Relaxed structures: F-43m LiAlGe(110) on I-42d CuInS2(101)

4 cells of LiAlGe(110) on 3 of CuInS2(101), with [1-11] along [1-3-1]; the film is strained by +4.1% and −2.0% in the plane and −0.4% along its normal. The learned potential PET-MAD placed the film on the substrate, for up to three pairs of terminations. DFT then relaxed up to 6 Å on each side of the interface, with the rest of the substrate held and the rest of the film rigid, and the same atoms of each slab alone.

The interface (44 Al, 30 Cu, 44 Ge, 30 In, 44 Li and 60 S atoms), relaxed in r2SCAN+rVV10:
252
Lattice="8.2456 6.1944 0 -8.2456 6.1944 0 0 0 60.48" pbc="T T F"
S 1.465 2.058 6.84
S -1.284 8.253 6.84
S 4.213 8.253 6.84
Cu -0.006 0.662 7.477
Cu -2.754 6.857 7.477
Cu 2.743 6.857 7.477
Cu 0.31 3.42 8.128
Cu -2.439 9.614 8.128
Cu 3.059 9.614 8.128
S -4.255 5.568 8.307
S 1.242 5.568 8.307
S 6.739 5.568 8.307
In -5.601 7.635 8.888
In -0.104 7.635 8.888
In 5.393 7.635 8.888
S -1.273 3.237 9.671
S 4.224 3.237 9.671
S 1.476 9.432 9.671
In -2.747 5.154 10.256
In 2.75 5.154 10.256
In 0.001 11.348 10.256
S -6.851 7.053 10.995
S -1.354 7.053 10.995
S 4.143 7.053 10.995
Cu 0.013 2.629 11.478
Cu -2.736 8.823 11.478
Cu 2.762 8.823 11.478
S -4.282 4.486 12.09
S 1.215 4.486 12.09
S -1.534 10.68 12.09
Cu -5.497 6.339 12.705
Cu 0 6.339 12.705
Cu 5.497 6.339 12.705
S -1.374 1.927 13.178
S -4.123 8.122 13.178
S 1.374 8.122 13.178
In -2.748 3.852 13.937
In 2.748 3.852 13.937
In 0 10.046 13.937
S -6.712 5.705 14.553
S -1.215 5.705 14.553
S 4.282 5.705 14.553
In 0 1.364 15.168
In -2.748 7.559 15.168
In 2.748 7.559 15.168
S -4.123 3.289 15.927
S 1.374 3.289 15.927
S -1.374 9.483 15.927
Cu -5.497 5.071 16.4
Cu 0 5.071 16.4
Cu 5.497 5.071 16.4
S -4.282 6.925 17.016
S 1.215 6.925 17.016
S 6.712 6.925 17.016
Cu -2.748 2.584 17.632
Cu 2.748 2.584 17.632
Cu 0 8.778 17.632
S -1.374 4.367 18.104
S 4.123 4.367 18.104
S 1.374 10.561 18.104
In 0 0.097 18.863
In -2.748 6.291 18.863
In 2.749 6.291 18.863
S 1.534 1.95 19.479
S -1.215 8.144 19.479
S 4.282 8.144 19.479
In 0 3.803 20.095
In -2.748 9.998 20.095
In 2.748 9.998 20.095
S -4.123 5.728 20.854
S 1.374 5.728 20.854
S 6.871 5.728 20.854
Cu -5.497 7.51 21.326
Cu 0 7.51 21.326
Cu 5.497 7.51 21.326
S -1.534 3.17 21.942
S 3.963 3.17 21.942
S 1.215 9.364 21.942
Cu -2.748 5.023 22.558
Cu 2.748 5.023 22.558
Cu 0 11.217 22.558
S -6.871 6.806 23.031
S -1.374 6.806 23.031
S 4.123 6.806 23.031
In 0 2.536 23.789
In -2.748 8.73 23.789
In 2.748 8.73 23.789
S -3.963 4.389 24.405
S 1.534 4.389 24.405
S -1.215 10.584 24.405
In -5.497 6.243 25.021
In 0 6.243 25.021
In 5.497 6.243 25.021
S -1.374 1.957 25.763
S -4.121 8.184 25.771
S 1.363 8.179 25.762
Cu -2.677 3.792 26.215
Cu 2.716 3.738 26.279
Cu -0.083 9.899 26.315
S -7.057 5.567 26.83
S 4.003 5.546 26.889
S -1.538 5.664 26.874
Cu 2.826 7.451 27.363
Cu -0.055 1.194 27.49
Cu -2.662 7.582 27.459
S 1.228 3.061 27.893
S 4.239 9.185 27.91
S -1.282 9.25 28.167
In -5.346 4.972 28.503
In 0.085 5.105 28.678
In 5.41 4.858 28.85
S -4.142 7.008 29.124
S 1.574 6.979 29.203
S 7.044 6.69 29.349
In 2.216 2.207 30.024
In -2.838 2.277 30.003
In 0.122 8.733 30.262
S 3.546 4.472 30.526
S -1.526 4.652 30.577
S 1.813 10.752 30.708
Li -3.51 6.032 31.133
Li 2.722 6.591 31.368
Li -0.015 12.308 31.452
Li -1.001 6.481 32.338
Ge 1.103 2.156 32.419
Al -1.059 3.436 32.543
Ge -3.053 8.113 32.529
Ge 4.982 8.327 32.532
Al 3.295 3.465 32.646
Al 2.903 9.742 32.589
Ge 1.009 8.156 32.786
Al -1.088 9.409 32.98
Al -7.156 6.708 34.414
Al 5.093 6.655 34.443
Ge -1.044 11.453 34.379
Li 1.082 3.604 34.532
Ge 3.118 5.116 34.545
Ge -5.156 5.187 34.505
Li -3.14 3.661 34.567
Ge -1.049 5.052 34.568
Al 1.011 6.487 34.627
Al -3.075 6.654 34.555
Li -3.119 9.756 34.662
Li 1.022 9.943 34.678
Ge 1.027 2.001 36.585
Al -1.034 3.518 36.62
Al 3.09 3.541 36.626
Li -5.174 6.64 36.611
Li -1.046 6.628 36.632
Li 3.12 6.638 36.619
Li 7.218 6.636 36.567
Ge 1.032 8.186 36.6
Ge 5.147 8.194 36.581
Al -1.039 9.736 36.6
Al 3.094 9.756 36.595
Ge -3.095 8.178 36.656
Li -3.095 3.533 38.702
Li 1.028 3.533 38.702
Ge -5.156 5.093 38.703
Ge -1.034 5.093 38.703
Ge 3.089 5.093 38.703
Al -7.217 6.647 38.703
Al -3.094 6.647 38.703
Al 1.028 6.647 38.703
Al 5.151 6.647 38.703
Li -3.095 9.727 38.702
Li 1.028 9.727 38.702
Ge -1.034 11.287 38.703
Ge 1.028 1.996 40.799
Al -1.033 3.55 40.799
Al 3.09 3.55 40.799
Li -5.156 6.63 40.799
Li -1.034 6.63 40.799
Li 3.089 6.63 40.799
Li 7.212 6.63 40.799
Ge -3.095 8.19 40.799
Ge 1.028 8.19 40.799
Ge 5.151 8.19 40.799
Al -1.033 9.744 40.799
Al 3.09 9.744 40.799
Li -3.095 3.533 42.895
Li 1.028 3.533 42.895
Ge -5.156 5.093 42.896
Ge -1.034 5.093 42.896
Ge 3.089 5.093 42.896
Al -7.217 6.647 42.896
Al -3.094 6.647 42.896
Al 1.028 6.647 42.896
Al 5.151 6.647 42.896
Li -3.095 9.727 42.895
Li 1.028 9.727 42.895
Ge -1.034 11.287 42.896
Ge 1.028 1.996 44.992
Al -1.033 3.55 44.992
Al 3.09 3.55 44.992
Li -5.156 6.63 44.992
Li -1.034 6.63 44.992
Li 3.089 6.63 44.992
Li 7.212 6.63 44.992
Ge -3.095 8.19 44.992
Ge 1.028 8.19 44.992
Ge 5.151 8.19 44.992
Al -1.033 9.744 44.992
Al 3.09 9.744 44.992
Li -3.095 3.533 47.089
Li 1.028 3.533 47.089
Ge -5.156 5.093 47.089
Ge -1.034 5.093 47.089
Ge 3.089 5.093 47.089
Al -7.217 6.647 47.089
Al -3.094 6.647 47.089
Al 1.028 6.647 47.089
Al 5.151 6.647 47.089
Li -3.095 9.727 47.089
Li 1.028 9.727 47.089
Ge -1.034 11.287 47.089
Ge 1.029 1.982 49.159
Al -1.032 3.535 49.188
Al 3.09 3.535 49.188
Li -5.156 6.615 49.181
Li -1.033 6.615 49.181
Li 3.09 6.615 49.181
Li 7.213 6.615 49.181
Ge -3.094 8.176 49.159
Ge 1.029 8.176 49.159
Ge 5.152 8.176 49.159
Al -1.032 9.729 49.188
Al 3.09 9.729 49.188
Li -3.095 3.575 51.21
Li 1.028 3.575 51.21
Li -3.095 9.77 51.21
Li 1.028 9.77 51.21
Ge -5.156 5.146 51.306
Ge -1.033 5.146 51.306
Ge 3.09 5.146 51.306
Al -7.217 6.708 51.333
Al -3.094 6.708 51.333
Al 1.029 6.708 51.333
Al 5.152 6.708 51.333
Ge -1.033 11.34 51.306
Al -1.034 3.176 52.916
Al 3.089 3.176 52.916
Al -1.034 9.37 52.916
Al 3.089 9.37 52.916
Ge 1.029 1.973 53.433
Ge -3.094 8.167 53.433
Ge 1.029 8.167 53.433
Ge 5.152 8.167 53.433
Li -5.156 6.543 53.66
Li -1.033 6.543 53.66
Li 3.09 6.543 53.66
Li 7.213 6.543 53.66

The strained slab of F-43m LiAlGe(110) alone (44 Al, 44 Ge and 44 Li atoms), relaxed in r2SCAN+rVV10:
132
Lattice="8.2456 6.1944 0 -8.2456 6.1944 0 0 0 34.56" pbc="T T F"
Li -5.148 6.549 6.504
Li -1.025 6.549 6.504
Li 3.098 6.549 6.503
Li 7.22 6.549 6.504
Ge 1.037 1.961 6.733
Ge -3.086 8.155 6.733
Ge 1.037 8.155 6.734
Ge 5.159 8.156 6.733
Al -1.025 3.181 7.246
Al 3.098 3.181 7.246
Al -1.025 9.375 7.246
Al 3.098 9.376 7.245
Ge -5.148 5.144 8.853
Ge -1.025 5.143 8.853
Ge 3.098 5.144 8.853
Al -7.209 6.689 8.853
Al -3.086 6.689 8.853
Al 1.036 6.689 8.853
Al 5.159 6.689 8.853
Ge -1.025 11.338 8.853
Li -3.086 3.586 8.983
Li 1.036 3.586 8.983
Li -3.086 9.78 8.983
Li 1.036 9.78 8.983
Ge 1.036 1.977 11.005
Al -1.025 3.524 10.999
Al 3.098 3.524 10.999
Li -5.148 6.612 10.986
Li -1.025 6.612 10.986
Li 3.098 6.612 10.986
Li 7.221 6.612 10.986
Ge -3.086 8.171 11.005
Ge 1.036 8.171 11.005
Ge 5.159 8.171 11.005
Al -1.025 9.718 10.999
Al 3.098 9.718 10.999
Li -3.087 3.528 13.089
Li 1.036 3.528 13.089
Ge -5.148 5.088 13.089
Ge -1.026 5.088 13.089
Ge 3.097 5.088 13.089
Al -7.209 6.642 13.089
Al -3.086 6.642 13.089
Al 1.036 6.642 13.089
Al 5.159 6.642 13.089
Li -3.087 9.722 13.089
Li 1.036 9.722 13.089
Ge -1.026 11.282 13.089
Ge 1.036 1.99 15.185
Al -1.025 3.544 15.185
Al 3.098 3.544 15.185
Li -5.148 6.625 15.185
Li -1.025 6.625 15.185
Li 3.097 6.625 15.185
Li 7.22 6.625 15.185
Ge -3.087 8.185 15.185
Ge 1.036 8.185 15.185
Ge 5.159 8.185 15.185
Al -1.025 9.739 15.185
Al 3.098 9.739 15.185
Li -3.087 3.528 17.282
Li 1.036 3.528 17.282
Ge -5.148 5.088 17.282
Ge -1.026 5.088 17.282
Ge 3.097 5.088 17.282
Al -7.209 6.642 17.282
Al -3.086 6.642 17.282
Al 1.036 6.642 17.282
Al 5.159 6.642 17.282
Li -3.087 9.722 17.282
Li 1.036 9.722 17.282
Ge -1.026 11.282 17.282
Ge 1.036 1.99 19.378
Al -1.025 3.544 19.378
Al 3.098 3.544 19.378
Li -5.148 6.625 19.378
Li -1.025 6.625 19.378
Li 3.097 6.625 19.378
Li 7.22 6.625 19.378
Ge -3.087 8.185 19.378
Ge 1.036 8.185 19.378
Ge 5.159 8.185 19.378
Al -1.025 9.739 19.378
Al 3.098 9.739 19.378
Li -3.087 3.528 21.475
Li 1.036 3.528 21.475
Ge -5.148 5.088 21.475
Ge -1.026 5.088 21.475
Ge 3.097 5.088 21.475
Al -7.209 6.642 21.475
Al -3.086 6.642 21.475
Al 1.036 6.642 21.475
Al 5.159 6.642 21.475
Li -3.087 9.722 21.475
Li 1.036 9.722 21.475
Ge -1.026 11.282 21.475
Ge 1.037 1.976 23.545
Ge -3.086 8.171 23.545
Ge 1.037 8.171 23.545
Ge 5.16 8.171 23.545
Al -1.024 3.53 23.574
Al 3.098 3.53 23.574
Li -5.147 6.61 23.568
Li -1.025 6.61 23.568
Li 3.098 6.61 23.568
Li 7.221 6.61 23.568
Al -1.024 9.724 23.574
Al 3.099 9.724 23.574
Li -3.087 3.57 25.596
Li 1.036 3.57 25.596
Li -3.087 9.764 25.596
Li 1.036 9.764 25.596
Ge -5.147 5.141 25.692
Ge -1.025 5.141 25.692
Ge 3.098 5.141 25.692
Al -7.209 6.703 25.719
Al -3.086 6.703 25.719
Al 1.037 6.703 25.719
Al 5.16 6.703 25.719
Ge -1.025 11.335 25.692
Al -1.026 3.171 27.302
Al 3.097 3.171 27.302
Al -1.026 9.365 27.302
Al 3.097 9.365 27.302
Ge 1.037 1.968 27.82
Ge -3.086 8.162 27.82
Ge 1.037 8.162 27.82
Ge 5.16 8.162 27.82
Li -5.148 6.538 28.047
Li -1.025 6.538 28.047
Li 3.098 6.538 28.047
Li 7.221 6.538 28.047

The interface (44 Al, 30 Cu, 44 Ge, 30 In, 44 Li and 60 S atoms), relaxed in r2SCAN+rVV10:
252
Lattice="8.2456 6.1944 0 -8.2456 6.1944 0 0 0 60.48" pbc="T T F"
S -4.144 5.666 7.005
S 1.353 5.666 7.005
S 6.85 5.666 7.005
S -1.138 3.288 8.205
S 4.359 3.288 8.205
S 1.611 9.483 8.205
In -5.107 7.411 8.289
In 0.39 7.411 8.289
In 5.887 7.411 8.289
In -2.731 5.019 8.87
In 2.766 5.019 8.87
In 0.017 11.214 8.87
S -6.98 7.021 9.787
S -1.483 7.021 9.787
S 4.014 7.021 9.787
Cu -0.102 2.672 10.145
Cu -2.851 8.867 10.145
Cu 2.646 8.867 10.145
S -4.26 4.461 10.789
S 1.237 4.461 10.789
S -1.512 10.655 10.789
Cu -5.479 6.309 11.391
Cu 0.018 6.309 11.391
Cu 5.515 6.309 11.391
S -1.388 1.922 11.901
S -4.137 8.117 11.901
S 1.36 8.117 11.901
In -2.748 3.852 12.649
In 2.748 3.852 12.649
In 0 10.046 12.649
S -6.712 5.705 13.264
S -1.215 5.705 13.264
S 4.282 5.705 13.264
In 0 1.364 13.88
In -2.748 7.559 13.88
In 2.748 7.559 13.88
S -4.123 3.289 14.639
S 1.374 3.289 14.639
S -1.374 9.483 14.639
Cu -5.497 5.071 15.112
Cu 0 5.071 15.112
Cu 5.497 5.071 15.112
S -4.282 6.925 15.728
S 1.215 6.925 15.728
S 6.712 6.925 15.728
Cu -2.748 2.584 16.343
Cu 2.748 2.584 16.343
Cu 0 8.778 16.343
S -1.374 4.367 16.816
S 4.123 4.367 16.816
S 1.374 10.561 16.816
In 0 0.097 17.575
In -2.748 6.291 17.575
In 2.749 6.291 17.575
S 1.534 1.95 18.191
S -1.215 8.144 18.191
S 4.282 8.144 18.191
In 0 3.803 18.807
In -2.748 9.998 18.807
In 2.748 9.998 18.807
S -4.123 5.728 19.565
S 1.374 5.728 19.565
S 6.871 5.728 19.565
Cu -5.497 7.51 20.038
Cu 0 7.51 20.038
Cu 5.497 7.51 20.038
S -1.534 3.17 20.654
S 3.963 3.17 20.654
S 1.215 9.364 20.654
Cu -2.748 5.023 21.27
Cu 2.748 5.023 21.27
Cu 0 11.217 21.27
S -6.871 6.806 21.742
S -1.374 6.806 21.742
S 4.123 6.806 21.742
In 0 2.536 22.501
In -2.748 8.73 22.501
In 2.748 8.73 22.501
S -3.963 4.389 23.117
S 1.534 4.389 23.117
S -1.215 10.584 23.117
In -5.497 6.243 23.733
In 0 6.243 23.733
In 5.497 6.243 23.733
S -1.374 1.972 24.492
S -4.123 8.167 24.492
S 1.374 8.167 24.492
Cu -2.748 3.755 24.964
Cu 2.748 3.755 24.964
Cu 0 9.95 24.964
S -7.031 5.609 25.58
S -1.534 5.609 25.58
S 3.963 5.609 25.58
Cu 0.021 1.27 26.174
Cu -2.771 7.433 26.209
Cu 2.649 7.395 26.308
S 1.314 3.106 26.61
S -1.35 9.188 26.649
S 4.084 9.187 26.615
In 5.612 4.997 27.323
In -5.516 4.914 27.432
In 0.035 5.064 27.433
S -4.041 6.848 28.042
S 7.17 6.796 28.084
S 1.545 6.847 28.294
In -2.684 2.432 28.531
In 2.809 2.632 28.504
In -0.207 8.571 28.78
S -1.664 4.596 29.184
S 4.143 4.624 29.242
S 1.369 10.468 29.435
Cu -0.342 11.915 29.965
Cu -3.447 5.894 30.053
Cu 2.805 6.308 30.274
S 1.476 2.53 30.592
S 4.33 8.205 30.61
Cu -0.086 4.126 30.664
S -1.772 8.68 30.744
Cu -5.003 3.988 30.761
Cu 5.802 4.841 31.088
Li -4.263 9.161 31.413
Li 0.275 9.689 31.713
Li -2.561 4.038 31.939
Ge -4.585 5.861 32.171
Ge 7.656 5.854 32.331
Al -6.723 7.16 32.337
Li 1.624 4.082 32.437
Al -2.347 7.092 32.398
Al 5.56 7.174 32.44
Ge 3.744 5.487 32.465
Ge -0.413 5.586 32.474
Al 1.66 6.894 32.524
Ge 1.58 8.877 34.144
Al -4.601 4.215 34.245
Al -0.565 10.378 34.309
Li -0.562 1.099 34.405
Ge 1.551 2.506 34.444
Ge -2.602 2.655 34.358
Li -4.581 7.216 34.365
Ge -2.538 8.764 34.354
Al 3.611 3.999 34.489
Al -0.49 4.079 34.468
Li -0.454 7.23 34.462
Li 3.629 7.239 34.463
Ge -4.633 5.656 36.449
Al 1.556 7.195 36.444
Li 1.567 10.263 36.391
Li -2.596 4.117 36.472
Li 1.55 4.098 36.496
Ge 3.623 5.646 36.486
Ge -0.507 5.654 36.509
Al -6.683 7.176 36.487
Al -2.566 7.207 36.461
Al 5.672 7.217 36.459
Li -2.538 10.277 36.468
Ge -0.503 11.85 36.456
Li -0.504 0.998 38.562
Ge -2.566 2.558 38.562
Ge 1.557 2.558 38.562
Al -4.627 4.112 38.562
Al -0.504 4.112 38.562
Al 3.619 4.112 38.562
Li -4.627 7.193 38.562
Li -0.504 7.193 38.562
Li 3.619 7.193 38.562
Ge -2.566 8.753 38.562
Ge 1.557 8.753 38.562
Al -0.504 10.307 38.562
Li -2.566 4.096 40.658
Li 1.557 4.096 40.658
Ge -4.627 5.655 40.658
Ge -0.504 5.655 40.658
Ge 3.619 5.655 40.658
Al -6.688 7.209 40.658
Al -2.565 7.209 40.658
Al 1.558 7.209 40.658
Al 5.68 7.209 40.658
Li -2.566 10.29 40.658
Li 1.557 10.29 40.658
Ge -0.504 11.85 40.658
Li -0.504 0.998 42.755
Ge -2.566 2.558 42.755
Ge 1.557 2.558 42.755
Al -4.627 4.112 42.755
Al -0.504 4.112 42.755
Al 3.619 4.112 42.755
Li -4.627 7.193 42.755
Li -0.504 7.193 42.755
Li 3.619 7.193 42.755
Ge -2.566 8.753 42.755
Ge 1.557 8.753 42.755
Al -0.504 10.307 42.755
Li -2.566 4.096 44.851
Li 1.557 4.096 44.851
Ge -4.627 5.655 44.851
Ge -0.504 5.655 44.851
Ge 3.619 5.655 44.851
Al -6.688 7.209 44.851
Al -2.565 7.209 44.851
Al 1.558 7.209 44.851
Al 5.68 7.209 44.851
Li -2.566 10.29 44.851
Li 1.557 10.29 44.851
Ge -0.504 11.85 44.851
Li -0.504 0.998 46.948
Ge -2.566 2.558 46.948
Ge 1.557 2.558 46.948
Al -4.627 4.112 46.948
Al -0.504 4.112 46.948
Al 3.619 4.112 46.948
Li -4.627 7.193 46.948
Li -0.504 7.193 46.948
Li 3.619 7.193 46.948
Ge -2.566 8.753 46.948
Ge 1.557 8.753 46.948
Al -0.504 10.307 46.948
Li -2.565 4.081 49.041
Li 1.558 4.081 49.041
Ge -4.626 5.641 49.018
Ge -0.503 5.641 49.018
Ge 3.619 5.641 49.018
Al -6.687 7.195 49.047
Al -2.564 7.195 49.047
Al 1.558 7.195 49.047
Al 5.681 7.195 49.047
Li -2.565 10.275 49.041
Li 1.558 10.275 49.041
Ge -0.503 11.836 49.018
Li -0.504 1.041 51.069
Li -4.627 7.235 51.069
Li -0.504 7.235 51.069
Li 3.619 7.235 51.069
Ge -2.565 2.611 51.165
Ge 1.558 2.611 51.165
Al -4.626 4.173 51.192
Al -0.503 4.173 51.192
Al 3.62 4.173 51.192
Ge -2.565 8.806 51.165
Ge 1.558 8.806 51.165
Al -0.503 10.368 51.192
Al -6.689 6.836 52.775
Al -2.566 6.836 52.775
Al 1.557 6.836 52.775
Al 5.68 6.836 52.775
Ge -4.626 5.633 53.292
Ge -0.503 5.633 53.292
Ge 3.619 5.633 53.292
Ge -0.503 11.827 53.292
Li -2.565 4.008 53.519
Li 1.558 4.008 53.519
Li -2.565 10.203 53.519
Li 1.558 10.203 53.519
